Relaxed crystal structures

TaN (P-62m), relaxed in PBEsol:
{"group": "P-62m", "cell": {"a": 5.18, "c": 2.895}, "sites": [["Ta", "1a", 0, 0, 0], ["Ta", "2d", "1/3", "2/3", 0.5], ["N", "3f", 0.3933, 0, 0]]}
